Relaxed surfaces of BaLa4SiAl4Li10O20 (Cm)

Miller indices refer to the conventional cell with roughly a = 15.4 Å, b = 7.3 Å, c = 10.8 Å, beta = 131.4°. A slab's termination, or an adsorbate's site, needn't be the most stable one. Unless it was free, the lattice is the bulk crystal's, which may come from another functional.

A (100) slab (8 Al, 2 Ba, 8 La, 20 Li, 40 O and 2 Si atoms), relaxed in r2SCAN with the first 31 atoms held:
80
Lattice="7.382 0 0 0 10.7762 0 0 0 27.0839" pbc="T T F"
O 3.691 9.75 11.723
Si 0 4.998 11.906
Ba 3.691 5.114 11.886
Li 1.846 10.483 11.859
Li 5.536 10.483 11.859
O 1.323 4.093 12.243
O 6.059 4.093 12.243
O 0 9.958 12.424
O 0 6.371 12.834
Al 3.691 1.859 13.043
Li 1.861 7.324 13.011
Li 5.521 7.324 13.011
La 0 1.868 13.079
O 2.239 0.917 13.416
O 5.143 0.917 13.416
O 3.691 7.023 13.668
O 3.691 3.289 14.09
Li 1.836 4.109 14.193
Li 5.546 4.109 14.193
Al 0 9.549 14.159
La 3.691 9.478 14.153
O 1.437 8.572 14.521
O 5.945 8.572 14.521
O 0 3.649 14.768
O 0 0.28 15.074
La 0 6.334 15.35
Al 3.691 6.404 15.326
Li 1.825 0.967 15.356
Li 5.557 0.967 15.356
O 2.234 5.427 15.621
O 5.148 5.427 15.621
O 0 1.242 7.962
La 0 3.296 8.389
Li 1.699 9.015 8.526
Li 5.683 9.015 8.526
O 0 8.072 8.607
O 2.259 2.905 8.866
O 5.123 2.905 8.866
Al 3.691 3.802 8.859
O 3.691 8.97 8.979
O 3.691 5.45 9.18
La 3.691 0.499 9.546
Li 1.904 6.241 9.534
Li 5.478 6.241 9.534
Al 0 0.556 9.576
O 1.477 10.449 9.92
O 5.905 10.449 9.92
O 0 5.347 10.283
O 0 2.036 10.607
Al 3.691 8.315 10.647
Li 1.823 2.786 10.803
Li 5.559 2.786 10.803
La 0 8.211 10.766
O 2.244 7.372 11.028
O 5.138 7.372 11.028
O 3.691 2.249 11.308
O 3.691 0.46 16.054
La 3.691 3.176 16.37
O 3.691 7.769 16.451
Li 1.804 8.508 16.534
Li 5.578 8.508 16.534
Al 0 3.397 16.579
O 1.429 2.468 17.046
O 5.953 2.468 17.046
O 0 7.904 17.07
O 0 5.014 17.476
Si 3.691 0.019 17.667
Ba 0 0.105 17.76
Li 2.052 5.215 17.862
Li 5.33 5.215 17.862
O 2.38 9.849 17.953
O 5.002 9.849 17.953
O 3.691 4.239 18.342
Al 0 6.697 18.385
O 3.691 1.367 18.57
Li 2.448 2.725 18.739
Li 4.934 2.725 18.739
La 3.691 7.765 18.784
O 1.644 6.728 18.991
O 5.738 6.728 18.991

A (010) slab (12 Al, 3 Ba, 12 La, 30 Li, 60 O and 3 Si atoms), relaxed in r2SCAN with the first 50 atoms held:
120
Lattice="10.7762 0 0 0.6288 11.5364 0 0 0 26.8727" pbc="T T F"
Li 5.367 0.02 11.591
Li 2.236 1.151 11.591
Li 9.809 2.291 11.57
Li 6.667 3.453 11.582
Li 3.452 4.636 11.607
Li 11.069 5.788 11.591
Li 7.938 6.919 11.591
Li 4.736 8.059 11.612
Li 1.594 9.222 11.6
Li 9.155 10.404 11.575
O 3.378 6.605 11.932
O 5.349 2.025 11.979
O 9.86 4.231 11.985
O 7.907 8.894 11.999
O 1.61 11.172 12.114
O 2.986 1.23 13.436
La 7.55 1.185 13.436
O 10.423 1.568 13.436
Al 4.372 2.321 13.436
La 1.298 3.493 13.436
O 7.487 3.556 13.436
O 3.753 3.978 13.436
Al 8.917 4.604 13.436
Ba 5.662 5.76 13.436
O 1.027 5.924 13.436
O 8.52 6.328 13.436
Al 2.492 6.932 13.436
La 10.145 8.065 13.436
O 5.423 8.341 13.436
O 2.054 8.647 13.436
Al 6.93 9.256 13.436
La 3.834 10.336 13.436
O 10.108 10.581 13.436
O 6.52 10.991 13.436
Si 0.704 11.509 13.436
O 1.61 11.172 14.759
O 5.349 2.025 14.894
O 9.86 4.231 14.888
O 3.378 6.605 14.941
O 7.907 8.894 14.874
Li 5.367 0.02 15.282
Li 2.236 1.151 15.282
Li 9.809 2.291 15.303
Li 6.667 3.453 15.291
Li 3.452 4.636 15.266
Li 11.069 5.788 15.282
Li 7.938 6.919 15.282
Li 4.736 8.059 15.261
Li 1.594 9.222 15.272
Li 9.155 10.404 15.298
Li 6.696 3.727 7.937
Li 7.646 6.765 8.017
Li 9.491 10.318 7.989
Li 5.747 11.311 8.02
Li 9.456 2.179 8.127
O 8.868 0.512 8.177
O 6.606 5.413 8.392
O 0.573 7.98 8.443
O 2.615 3.172 8.501
O 5.087 9.768 8.494
O 7.75 2.821 9.023
O 6.138 0.39 9.376
O 8.686 7.097 9.43
Al 7.766 1.072 9.47
O 10.605 2.645 9.5
Ba 0.946 11.444 9.526
La 2.301 7.051 9.563
La 4.233 2.319 9.739
Al 1.368 3.508 9.662
Al 10.118 8.121 9.657
O 9.392 9.731 9.698
La 9.159 4.653 9.776
O 0.82 5.192 9.844
Al 4.03 10.235 9.824
O 2.931 0.393 9.88
Si 5.988 5.644 9.902
La 6.948 9.23 9.854
O 2.613 9.26 10.068
O 4.744 4.652 10.177
O 5.679 7.216 10.152
O 7.14 5.215 11.017
O 8.39 0.907 11.151
O 2.169 3.039 11.198
O 10.945 7.749 11.194
O 5.051 9.983 11.248
O 5.051 9.983 15.624
O 8.39 0.907 15.722
O 2.169 3.039 15.674
O 10.945 7.749 15.678
O 7.14 5.215 15.856
O 4.744 4.652 16.696
O 5.679 7.216 16.721
O 2.613 9.26 16.804
O 2.931 0.393 16.992
O 0.82 5.192 17.029
Si 5.988 5.644 16.971
La 6.948 9.23 17.019
Al 4.03 10.235 17.049
La 4.233 2.319 17.133
La 9.159 4.653 17.097
Al 1.368 3.508 17.211
Al 10.118 8.121 17.216
O 9.392 9.731 17.175
La 2.301 7.051 17.31
Ba 0.946 11.444 17.347
Al 7.766 1.072 17.402
O 10.605 2.645 17.373
O 8.686 7.097 17.442
O 6.138 0.39 17.497
O 7.75 2.821 17.849
O 2.615 3.172 18.372
O 0.573 7.98 18.43
O 5.087 9.768 18.379
O 6.606 5.413 18.481
O 8.868 0.512 18.696
Li 9.456 2.179 18.746
Li 6.696 3.727 18.935
Li 7.646 6.765 18.856
Li 9.491 10.318 18.883
Li 5.747 11.311 18.853

A (100) slab (8 Al, 2 Ba, 8 La, 20 Li, 40 O and 2 Si atoms), relaxed in r2SCAN with the first 30 atoms held:
80
Lattice="7.382 0 0 0 10.7762 0 0 0 27.1549" pbc="T T F"
O 3.691 0.353 11.554
La 3.691 3.226 11.937
O 3.691 7.791 11.892
Al 0 3.21 11.958
Li 1.846 8.541 11.972
Li 5.536 8.541 11.972
O 1.505 2.325 12.286
O 5.877 2.325 12.286
O 0 7.958 12.563
O 0 4.676 12.967
Ba 0 0.04 13.13
Li 1.845 5.409 13.103
Li 5.537 5.409 13.103
Si 3.691 10.701 13.15
O 2.368 9.795 13.487
O 5.014 9.795 13.487
O 3.691 4.885 13.668
O 3.691 1.297 14.078
Li 1.83 2.25 14.255
Li 5.552 2.25 14.255
Al 0 7.562 14.287
La 3.691 7.571 14.323
O 1.452 6.619 14.66
O 5.93 6.619 14.66
O 0 1.949 14.912
O 0 8.992 15.334
La 0 4.404 15.398
Al 3.691 4.475 15.403
Li 1.855 9.811 15.437
Li 5.527 9.811 15.437
O 0 10.06 8.001
La 0 1.371 8.435
Li 1.68 7.173 8.612
Li 5.702 7.173 8.612
O 0 6.311 8.684
Al 3.691 1.838 8.947
O 2.277 0.933 8.951
O 5.105 0.933 8.951
O 3.691 7.09 9.115
O 3.691 3.434 9.478
Al 0 9.455 9.642
Li 1.785 4.229 9.68
Li 5.597 4.229 9.68
La 3.691 9.363 9.669
O 1.479 8.593 10.067
O 5.903 8.593 10.067
O 0 3.476 10.163
O 0 0.238 10.546
Al 3.691 6.381 10.765
Li 1.76 0.96 10.884
Li 5.622 0.96 10.884
La 0 6.299 10.851
O 2.271 5.383 11.125
O 5.111 5.383 11.125
O 2.28 3.45 15.759
O 5.102 3.45 15.759
O 3.691 9.429 15.979
O 3.691 5.906 16.435
La 3.691 1.232 16.497
Al 0 1.516 16.657
Li 1.859 6.577 16.671
Li 5.523 6.577 16.671
O 1.374 0.494 17.101
O 6.008 0.494 17.101
O 0 5.812 17.278
O 0 3.116 17.595
La 0 9.028 17.666
Al 3.691 8.974 17.715
Li 2.147 3.387 17.878
Li 5.235 3.387 17.878
O 2.143 8.069 17.922
O 5.239 8.069 17.922
O 3.691 2.401 18.405
Si 0 4.64 18.467
O 3.691 10.407 18.689
Li 2.454 0.907 18.907
Li 4.928 0.907 18.907
Ba 3.691 5.936 19.125
O 1.442 4.661 19.163
O 5.94 4.661 19.163

A (20-1) slab (8 Al, 2 Ba, 8 La, 20 Li, 40 O and 2 Si atoms), relaxed in r2SCAN with the first 33 atoms held:
80
Lattice="7.382 0 0 -3.691 8.1111 0 0 0 30.8224" pbc="T T F"
O 3.691 6.478 12.298
Al 3.691 4.768 12.726
La 0 4.714 12.773
O 0 7.244 12.952
Li 1.83 2.387 13.501
Li 5.552 2.387 13.501
O 2.254 4.339 13.675
O 5.128 4.339 13.675
O 3.691 1.591 14.055
O 0 2.643 14.177
Ba 0 0.034 14.282
Si 0 8.078 14.378
Li -1.845 5.721 15.086
Li 1.845 5.721 15.086
O -1.323 7.68 15.259
O 1.323 7.68 15.259
O 0 5.137 15.563
Al 0 3.387 15.783
La 3.691 3.354 15.85
O 3.691 5.732 15.916
Li 1.855 0.968 16.619
Li 5.527 0.968 16.619
O 1.457 2.91 16.685
O 5.925 2.91 16.685
O 0 0.318 17.129
O 3.691 1.053 17.35
La 0 6.711 17.429
Al 3.691 6.679 17.41
Li -1.846 4.324 18.108
Li 1.846 4.324 18.108
O -2.239 6.282 18.342
O 2.239 6.282 18.342
O 3.691 3.712 18.534
La 0 3.095 8.214
O 3.691 5.015 8.299
O 0 5.18 8.387
Li 2.054 0.754 8.897
Li 5.328 0.754 8.897
O 2.211 2.586 9.008
O 5.171 2.586 9.008
Al 3.691 3.475 8.989
O 0 0.735 9.386
O 0 8.022 9.46
Al 0 6.268 9.754
La 3.691 6.468 9.921
Li -1.727 4.006 10.477
Li 1.727 4.006 10.477
O -1.432 5.883 10.731
O 1.432 5.883 10.731
O 0 3.239 10.799
Al 0 1.489 11.049
O 3.691 3.875 11.018
La 3.691 1.351 11.35
O 1.47 0.999 11.896
O 5.912 0.999 11.896
Li -1.841 7.138 12.128
Li 1.841 7.138 12.128
Al 3.691 1.95 18.892
O 0 4.404 18.924
La 0 1.943 19.113
O 2.205 1.536 19.712
O 5.177 1.536 19.712
Li -1.824 7.682 19.765
Li 1.824 7.682 19.765
O 0 7.104 19.875
La 3.691 5.162 20.424
Al 0 5.429 20.412
O 3.691 7.793 20.493
O -1.448 5.136 21.382
O 1.448 5.136 21.382
O 0 2.054 21.737
Li 1.642 3.285 21.81
Li 5.74 3.285 21.81
O 3.691 3.392 21.889
Si 0 0.417 22.007
Ba 3.691 0.923 21.991
Li -1.835 6.292 22.722
Li 1.835 6.292 22.722
O -2.33 8.004 22.741
O 2.33 8.004 22.741

A (42-3) slab (20 Al, 5 Ba, 20 La, 50 Li, 100 O and 5 Si atoms), relaxed in r2SCAN with the first 80 atoms held:
200
Lattice="8.9115 0 0 3.7703 20.6785 0 0 0 28.4184" pbc="T T F"
O 6.383 6.142 12.931
O 10.275 8.724 12.88
O 3.253 1.683 12.975
O 3.966 4.601 13.02
O 9.439 5.792 12.969
O 6.497 10.118 12.952
O 3.634 10.445 13.045
O 7.299 12.889 13.008
O 3.748 14.191 13.048
O 9.719 14.505 12.986
O 9.844 18.285 12.992
O 6.746 0.532 13.099
O 9.201 2.182 13.085
O 4.51 17.179 13.135
O 6.748 18.68 13.121
O 7.15 15.715 13.428
O 3.841 7.447 13.543
O 9.915 11.548 13.498
O 6.645 3.371 13.579
La 1.784 3.907 13.73
Al 4.827 5.984 13.743
Li 1.889 7.034 13.739
Al 2.041 10.121 13.73
Al 8.128 14.267 13.747
O 4.359 19.819 13.657
Li 1.649 0.851 13.795
Al 7.608 1.903 13.811
Li 4.7 2.893 13.758
Li 7.761 5.002 13.757
Ba 7.9 8.076 13.751
Li 4.93 9.126 13.79
Li 7.982 11.201 13.782
La 5.067 12.265 13.814
Li 11.041 13.233 13.757
Li 5.208 15.316 13.785
La 11.119 16.343 13.791
Li 8.243 17.354 13.761
Si 5.269 18.468 13.837
Li 11.271 19.465 13.79
La 8.352 20.501 13.784
O 5.342 14.226 15.421
O 9.234 16.808 15.37
O 5.455 18.202 15.442
O 2.487 0.294 15.498
O 7.848 1.597 15.538
O 4.907 1.911 15.476
O 5.032 5.69 15.482
O 2.211 9.767 15.465
O 2.924 12.685 15.51
O 8.397 13.876 15.459
O 11.504 18.529 15.535
O 8.609 4.584 15.625
O 1.936 6.086 15.611
O 5.704 8.616 15.589
O 8.16 10.266 15.575
O 2.338 3.121 15.919
O 11.711 15.531 16.033
O 8.873 19.632 15.988
O 8.458 7.224 16.147
O 5.603 11.455 16.07
Li 6.229 0.638 16.248
Al 3.316 1.672 16.237
Li 3.658 10.977 16.248
La 9.654 11.991 16.22
Li 6.72 13.086 16.247
Al 3.785 14.068 16.233
Li 9.759 15.118 16.229
Ba 6.859 16.16 16.241
Al 9.91 18.205 16.22
Li 9.307 2.721 16.275
La 6.306 3.748 16.281
Li 3.431 4.759 16.251
Si 9.368 5.874 16.327
Li 6.459 6.87 16.28
La 3.54 7.906 16.274
Li 9.519 8.935 16.285
Al 6.566 9.987 16.301
Li 3.888 17.21 16.28
Li 6.941 19.285 16.272
La 4.025 20.349 16.304
Li 8.472 12.287 7.485
Li 3.739 9.19 7.636
Li 5.678 16.18 7.617
O 7.164 13.418 7.776
O 3.238 10.84 7.994
O 4.309 17.245 8.097
O 9.639 9.026 8.33
O 8.929 2.523 8.442
O 3.621 4.915 8.377
O 6.274 6.752 8.354
O 9.781 15.029 8.375
O 6.934 19.08 8.356
O 6.584 0.949 8.47
Li 1.09 1.01 8.536
O 4.22 20.063 8.558
Li 11.378 20.079 8.584
O 6.498 3.619 8.711
Li 7.231 5.241 8.716
O 3.624 7.815 8.731
Ba 4.914 12.686 8.664
Al 8.042 14.625 8.71
O 7.041 16.059 8.699
Li 4.733 3.51 8.762
Li 1.839 7.619 8.783
Al 10.621 10.488 8.791
O 9.597 11.906 8.779
Li 10.614 13.408 8.815
Li 7.904 17.58 8.811
Al 5.208 18.664 8.764
Al 4.591 6.37 8.866
La 4.315 0.205 9.042
Si 7.388 2.293 8.984
La 7.491 8.61 8.987
La 11.139 16.781 8.979
La 1.516 4.346 9.053
O 2.373 1.007 10.088
O 10.956 18.886 10.176
O 8.386 4.895 10.385
O 1.776 6.432 10.388
O 4.65 2.413 10.512
O 2.004 10.194 10.543
O 2.637 13.176 10.515
O 8.081 14.217 10.478
O 8.807 17.218 10.511
O 5.333 18.312 10.53
O 7.519 2.115 10.633
O 4.794 6.073 10.621
O 5.115 14.561 10.615
O 5.619 9.019 10.714
O 7.777 10.487 10.67
O 8.17 7.648 10.965
O 2.041 3.575 11.14
O 5.395 11.684 11.083
O 11.569 16.015 11.134
La 6.586 16.285 11.086
La 3.32 8.334 11.23
Li 3.403 11.409 11.196
La 9.345 12.341 11.209
Li 9.527 15.415 11.198
O 8.545 20.06 11.162
Ba 3.852 20.642 11.174
Al 3.082 2.14 11.256
La 6.121 4.204 11.347
Li 3.218 5.234 11.318
Al 9.161 6.227 11.264
Li 6.224 7.196 11.309
Li 9.35 9.255 11.274
Li 6.483 13.329 11.259
Al 3.523 14.454 11.323
Al 9.585 18.597 11.257
Li 6.738 19.303 11.321
Li 6.042 1.089 11.352
Li 8.996 3.089 11.353
Si 6.301 10.359 11.366
Li 3.843 17.529 11.39
O 0.532 1.705 17.834
O 4.344 4.286 17.78
O 6.934 0.188 17.944
O 3.805 10.145 17.91
O 3.639 1.254 17.974
O 9.539 5.659 17.952
O 6.612 6.127 18.011
O 10.23 8.51 17.961
O 7.451 12.761 17.96
O 3.965 13.705 18.007
O 9.741 14.285 17.992
O 4.577 16.736 17.982
O 10.099 17.789 17.972
O 7.065 18.446 17.988
O 6.835 9.745 18.091
O 6.954 3.043 18.439
O 3.985 7.096 18.452
La 8.13 7.714 18.546
O 10.152 11.288 18.457
La 5.259 11.823 18.471
La 11.422 16.008 18.465
O 4.463 19.508 18.491
La 8.608 20.091 18.492
Al 7.861 1.58 18.682
Ba 2.068 3.521 18.718
Al 4.992 5.69 18.695
Al 2.203 9.872 18.734
Si 8.295 13.954 18.793
O 7.402 15.284 18.838
Al 5.462 18.129 18.767
Li 5.256 3.282 19.208
Li 8.465 11.5 19.19
Li 1.044 0.476 19.286
Li 2.413 7.491 19.338
Li 4.339 8.723 19.331
Li 10.441 12.873 19.304
Li 7.089 4.611 19.417
Li 7.588 17.038 19.443
Li 11.82 19.923 19.399
Li 5.708 15.736 19.453
O 8.765 13.187 20.12
O 8.363 0.887 20.171
O 5.418 4.899 20.158
O 2.746 9.135 20.181
O 5.951 17.373 20.225

A (10-1) slab (8 Al, 2 Ba, 8 La, 20 Li, 40 O and 2 Si atoms), relaxed in r2SCAN with the first 33 atoms held:
80
Lattice="7.382 0 0 0 11.5535 0 0 0 27.6538" pbc="T T F"
O 3.691 4.771 11.926
O 0 4.092 12.057
O 1.505 10.258 12.156
O 5.877 10.258 12.156
Li 1.83 0.667 12.338
Li 5.552 0.667 12.338
La 0 6.507 12.409
Al 3.691 6.471 12.416
O 0 1.307 12.674
O 3.691 0.438 13.28
Al 0 2.928 13.383
O 2.239 6.792 13.378
O 5.143 6.792 13.378
Li 1.825 8.732 13.433
Li 5.557 8.732 13.433
La 3.691 2.948 13.454
O 0 8.414 14.104
O 3.691 9.42 14.085
O 1.457 3.17 14.374
O 5.925 3.17 14.374
Li 1.846 5.172 14.501
Li 5.536 5.172 14.501
Ba 0 10.977 14.483
Si 3.691 10.99 14.6
O 0 5.708 15.056
O 3.691 4.996 15.226
O 2.368 11.277 15.523
O 5.014 11.277 15.523
Li 1.855 1.672 15.613
Li 5.527 1.672 15.613
Al 0 7.418 15.559
La 3.691 7.408 15.629
O 3.691 2.221 16.103
O 0 6.688 8.294
O 3.691 2.894 8.848
O 0 3.87 8.789
Ba 3.691 5.207 8.915
Si 0 5.408 9.276
Li 1.847 11.375 9.275
Li 5.535 11.375 9.275
Li 1.213 7.486 9.621
Li 6.169 7.486 9.621
O 3.691 0.045 9.785
O 0 11.264 9.853
Al 3.691 1.851 10.194
O 1.352 5.671 10.228
O 6.03 5.671 10.228
La 0 2.191 10.336
O 0 8.355 10.733
O 3.691 7.629 11.019
O 2.261 2.164 11.224
O 5.121 2.164 11.224
Al 0 10.033 11.208
Li 1.928 4.24 11.309
Li 5.454 4.24 11.309
La 3.691 9.832 11.452
O 0 1.548 16.319
La 0 3.853 16.442
O 1.387 7.808 16.559
O 5.995 7.808 16.559
Al 3.691 3.967 16.694
Li 1.826 9.686 16.776
Li 5.556 9.686 16.776
O 0 10.415 17.47
O 2.121 4.143 17.621
O 5.261 4.143 17.621
La 3.691 0.31 17.717
O 3.691 6.608 17.699
O 3.691 9.515 17.682
Al 0 0.596 17.84
Li 2.127 6.07 18.233
Li 5.255 6.07 18.233
O 1.579 1.053 18.56
O 5.803 1.053 18.56
La 0 8.443 18.714
Li 1.892 2.788 18.807
Li 5.49 2.788 18.807
Al 3.691 8.038 18.77
O 2.057 7.794 19.447
O 5.325 7.794 19.447

A (221) slab (16 Al, 4 Ba, 16 La, 40 Li, 80 O and 4 Si atoms), relaxed in r2SCAN with the first 60 atoms held:
160
Lattice="8.5228 0 0 1.1105 20.6445 0 0 0 25.756" pbc="T T F"
La 5.333 4.164 11.542
Li 5.606 1.004 11.571
Al 2.702 2.095 11.567
Li 8.275 3.109 11.569
Li 2.382 5.151 11.563
Al 7.956 6.149 11.577
Li 5.05 7.199 11.553
La 2.094 8.225 11.564
Li 7.753 9.303 11.579
Si 4.88 10.371 11.571
Li 1.882 11.349 11.6
La 7.537 12.399 11.593
Li 4.57 13.431 11.568
Al 1.588 14.43 11.563
Li 7.199 15.473 11.563
La 4.308 16.517 11.576
Li 1.33 17.539 11.576
Al 6.934 18.553 11.574
Li 4.055 19.615 11.566
Ba 9.615 20.611 11.586
O 4.691 9.027 12.52
O 5.074 11.699 12.51
O 1.311 12.986 12.536
O 2.559 0.669 12.61
O 2.886 3.512 12.613
O 7.869 4.742 12.638
O 8.107 7.619 12.567
O 1.793 15.868 12.583
O 6.744 17.111 12.599
O 7.031 19.97 12.64
O 2.278 6.407 13.116
O 1.92 10.029 13.122
O 7.621 10.501 13.148
O 4.517 14.724 13.125
O 4.064 18.376 13.116
O 8.328 1.962 13.249
O 5.653 2.291 13.221
O 5.145 6.003 13.16
O 7.362 14.275 13.169
O 1.162 18.586 13.233
La 8.551 16.552 14.15
Li 1.338 1.046 14.187
Si 6.988 2.115 14.179
Li 3.99 3.093 14.208
La 1.122 4.143 14.201
Li 6.677 5.175 14.176
Al 3.696 6.173 14.17
Li 0.784 7.217 14.171
La 6.416 8.261 14.184
Li 3.438 9.282 14.184
Al 9.042 10.296 14.182
Li 6.163 11.358 14.174
Ba 3.199 12.355 14.194
Li 8.825 13.392 14.179
Al 5.92 14.483 14.175
Li 2.971 15.497 14.177
Li 5.601 17.539 14.171
Al 2.652 18.537 14.185
Li 8.268 19.587 14.161
La 5.312 20.613 14.171
O 5.283 1.845 7.956
O 8.455 2.241 8.028
O 2.107 5.852 7.993
O 5.207 6.14 7.971
O 7.599 10.403 8.025
O 4.315 14.21 8.011
O 7.44 14.74 7.979
O 1.328 18.351 8.016
O 4.174 18.691 7.973
O 2.208 10.634 8.051
Ba 6.458 8.192 8.622
Al 6.872 1.996 8.734
Al 3.686 6.073 8.771
Al 0.606 10.443 8.801
Al 5.882 14.467 8.756
Si 2.76 18.582 8.757
La 4.347 0.05 8.903
La 1.021 4.12 8.909
La 3.205 12.427 8.925
La 8.532 16.462 8.897
Li 0.945 1.097 9.044
Li 4.409 3.077 9.031
Li 6.254 5.153 9.038
Li 8.292 13.405 8.995
Li 3.452 15.464 9.044
Li 1.342 7.166 9.066
Li 3.016 9.306 9.064
Li 6.481 11.305 9.068
Li 5.199 17.616 9.073
Li 8.768 19.513 9.053
O 2.701 19.99 9.647
O 6.765 0.434 9.661
O 3.521 7.579 9.797
O 0.727 8.954 9.831
O 6.032 13.031 9.84
O 5.794 15.944 9.801
O 2.825 17.236 9.788
O 6.813 3.421 9.862
O 3.656 4.639 9.909
O 0.683 11.897 9.911
O 0.85 5.954 10.542
O 8.71 14.761 10.52
O 8.331 18.207 10.521
O 5.51 18.813 10.549
O 4.134 1.775 10.574
O 1.274 2.333 10.559
O 6.474 6.248 10.623
O 6.204 10.173 10.635
O 3.536 10.598 10.645
O 3.063 14.258 10.586
O 6.808 0.738 15.08
O 7.089 3.435 15.137
O 3.906 7.659 15.122
O 2.755 20.01 15.139
O 3.503 4.724 15.151
O 8.895 8.857 15.175
O 9.083 11.742 15.225
O 5.839 13.044 15.222
O 6.047 15.898 15.235
O 2.634 17.11 15.237
O 0.951 5.866 15.807
O 1.146 2.331 15.857
O 6.19 9.994 15.876
O 8.956 14.999 15.945
O 8.336 18.096 15.946
O 5.482 18.895 15.853
O 3.921 1.43 15.96
O 6.726 6.815 15.982
O 3.259 10.637 16.109
O 3.044 14.13 16.116
Li 5.529 0.745 16.674
Li 8.319 3.459 16.715
Li 2.321 4.775 16.735
Li 5.129 7.578 16.673
Li 7.649 8.697 16.679
Li 1.877 11.794 16.709
Li 4.468 12.972 16.739
Li 7.346 16.014 16.73
Li 1.3 17.069 16.675
Li 4.111 20.142 16.659
La 0.004 0.006 16.814
La 2.183 8.307 16.823
La 7.379 12.249 16.834
La 4.341 16.543 16.854
Al 6.909 18.607 16.943
Al 2.533 2.023 16.994
Al 8.138 6.218 16.985
Al 4.775 10.257 17.011
Si 1.666 14.513 16.988
Ba 5.293 4.207 17.169
O 7.512 20.101 17.621
O 7.649 4.759 17.742
O 1.054 13.182 17.688
O 1.926 0.532 17.765
O 3.002 3.465 17.783
O 8.771 7.68 17.764
O 4.28 8.756 17.761
O 5.405 11.741 17.758
O 2.144 15.839 17.804
O 6.3 17.163 17.765
